Relaxed surfaces of MgLa7 (Fm-3m)

Miller indices refer to the conventional cell with roughly a = 10.5 Å. A slab's termination, or an adsorbate's site, needn't be the most stable one. Unless it was free, the lattice is the bulk crystal's, which may come from another functional.

A (100) slab with La12 beyond the crystal's formula (19 La and 1 Mg atoms), relaxed in r2SCAN:
20
Lattice="7.3425 0 0 0 7.3425 0 0 0 26.0238" pbc="T T F"
La 3.671 0 7.834
La 0 3.671 7.834
La 3.671 3.671 7.903
La 0 0 8.19
La 1.89 1.89 10.428
La 5.452 1.89 10.428
La 1.89 5.452 10.428
La 5.452 5.452 10.428
La 0 0 13.012
La 3.671 0 13.012
La 0 3.671 13.012
Mg 3.671 3.671 13.012
La 1.89 1.89 15.596
La 5.452 1.89 15.596
La 1.89 5.452 15.596
La 5.452 5.452 15.596
La 0 0 17.834
La 3.671 3.671 18.121
La 3.671 0 18.19
La 0 3.671 18.19

A (100) slab with La8 beyond the crystal's formula (36 La and 4 Mg atoms), relaxed in r2SCAN:
40
Lattice="7.3425 0 0 0 14.6849 0 0 0 26.0238" pbc="T T F"
La 0 0 7.911
La 3.671 3.651 7.908
La 3.671 7.342 7.88
La 3.671 11.034 7.908
La 3.671 0 8.013
La 0 3.79 7.961
La 0 10.895 7.961
Mg 0 7.342 8.229
La 1.873 1.893 10.447
La 5.469 1.893 10.447
La 1.952 5.414 10.438
La 5.39 5.414 10.438
La 1.952 9.271 10.438
La 5.39 9.271 10.438
La 1.873 12.792 10.447
La 5.469 12.792 10.447
La 0 0 12.897
La 3.671 0 12.981
La 0 3.671 13.012
Mg 3.671 3.671 13.012
La 3.671 7.342 13.043
La 0 11.014 13.012
Mg 3.671 11.014 13.012
La 0 7.342 13.127
La 1.952 1.928 15.586
La 5.39 1.928 15.586
La 1.873 5.45 15.577
La 5.469 5.45 15.577
La 1.873 9.235 15.577
La 5.469 9.235 15.577
La 1.952 12.756 15.586
La 5.39 12.756 15.586
Mg 0 0 17.795
La 3.671 7.342 18.011
La 3.671 0 18.144
La 0 3.553 18.062
La 3.671 3.691 18.116
La 0 7.342 18.113
La 3.671 10.993 18.116
La 0 11.132 18.062

A (100) slab with La4 beyond the crystal's formula (18 La and 2 Mg atoms), relaxed in r2SCAN:
20
Lattice="7.3425 0 0 0 7.3425 0 0 0 26.0238" pbc="T T F"
La 1.771 1.771 7.972
La 5.572 1.771 7.972
La 1.771 5.572 7.972
La 5.572 5.572 7.972
La 3.671 3.671 10.285
Mg 0 0 10.427
La 3.671 0 10.504
La 0 3.671 10.504
La 1.836 1.836 13.012
La 5.507 1.836 13.012
La 1.836 5.507 13.012
La 5.507 5.507 13.012
La 3.671 0 15.52
La 0 3.671 15.52
Mg 3.671 3.671 15.597
La 0 0 15.739
La 1.901 1.901 18.052
La 5.442 1.901 18.052
La 1.901 5.442 18.052
La 5.442 5.442 18.052

A (100) slab with La3Mg beyond the crystal's formula (17 La and 3 Mg atoms), relaxed in r2SCAN:
20
Lattice="7.3425 0 0 0 7.3425 0 0 0 26.0238" pbc="T T F"
La 3.671 0 7.858
La 0 3.671 7.858
La 3.671 3.671 7.891
Mg 0 0 8.158
La 1.947 1.947 10.421
La 5.396 1.947 10.421
La 1.947 5.396 10.421
La 5.396 5.396 10.421
La 0 0 13.012
La 3.671 0 13.012
La 0 3.671 13.012
Mg 3.671 3.671 13.012
La 1.947 1.947 15.603
La 5.396 1.947 15.603
La 1.947 5.396 15.603
La 5.396 5.396 15.603
Mg 0 0 17.865
La 3.671 3.671 18.133
La 3.671 0 18.166
La 0 3.671 18.166

A (100) slab with LaMg3 beyond the crystal's formula (15 La and 5 Mg atoms), relaxed in r2SCAN:
20
Lattice="7.3425 0 0 0 7.3425 0 0 0 26.0238" pbc="T T F"
La 3.671 0 7.892
La 0 3.671 7.892
Mg 0 0 8.112
Mg 3.671 3.671 8.224
La 1.794 1.794 10.44
La 5.549 1.794 10.44
La 1.794 5.549 10.44
La 5.549 5.549 10.44
La 0 0 13.012
La 3.671 0 13.012
La 0 3.671 13.012
Mg 3.671 3.671 13.012
La 1.794 1.794 15.583
La 5.549 1.794 15.583
La 1.794 5.549 15.583
La 5.549 5.549 15.583
Mg 3.671 3.671 17.799
Mg 0 0 17.911
La 3.671 0 18.132
La 0 3.671 18.132

A (100) slab with La2Mg2 beyond the crystal's formula (16 La and 4 Mg atoms), relaxed in r2SCAN:
20
Lattice="7.3425 0 0 0 7.3425 0 0 0 26.0238" pbc="T T F"
La 5.62 1.871 7.954
La 1.871 5.62 7.954
La 1.792 1.792 8.06
Mg 5.601 5.601 8.236
La 3.65 3.65 10.371
Mg 7.331 7.331 10.43
La 3.591 0.088 10.452
La 0.088 3.591 10.452
La 1.836 1.836 13.012
La 5.507 1.836 13.012
La 1.836 5.507 13.012
La 5.507 5.507 13.012
La 3.583 0.081 15.572
La 0.081 3.583 15.572
Mg 3.683 3.683 15.594
La 0.021 0.021 15.653
Mg 5.413 5.413 17.788
La 1.879 1.879 17.964
La 5.393 1.8 18.07
La 1.8 5.393 18.07

A (100) slab with Mg8 beyond the crystal's formula (28 La and 12 Mg atoms), relaxed in r2SCAN:
40
Lattice="7.3425 0 0 0 14.6849 0 0 0 26.0238" pbc="T T F"
La 0 3.674 7.92
La 3.671 7.342 7.891
La 0 11.011 7.92
Mg 0 0 8.144
Mg 3.671 0 8.108
Mg 0 7.342 8.133
Mg 3.671 3.68 8.183
Mg 3.671 11.005 8.183
La 1.823 1.807 10.448
La 5.52 1.807 10.448
La 1.807 5.524 10.42
La 5.535 5.524 10.42
La 1.807 9.161 10.42
La 5.535 9.161 10.42
La 1.823 12.878 10.448
La 5.52 12.878 10.448
La 0 0 13.002
La 0 3.671 13.012
Mg 3.671 3.671 13.012
La 0 7.342 13.021
La 3.671 7.342 12.956
La 0 11.014 13.012
Mg 3.671 11.014 13.012
La 3.671 0 13.068
La 1.807 1.819 15.603
La 5.535 1.819 15.603
La 1.823 5.536 15.576
La 5.52 5.536 15.576
La 1.823 9.149 15.576
La 5.52 9.149 15.576
La 1.807 12.866 15.603
La 5.535 12.866 15.603
Mg 3.671 3.662 17.84
Mg 3.671 11.023 17.84
Mg 0 0 17.891
Mg 0 7.342 17.88
Mg 3.671 7.342 17.915
La 3.671 0 18.132
La 0 3.669 18.104
La 0 11.016 18.104
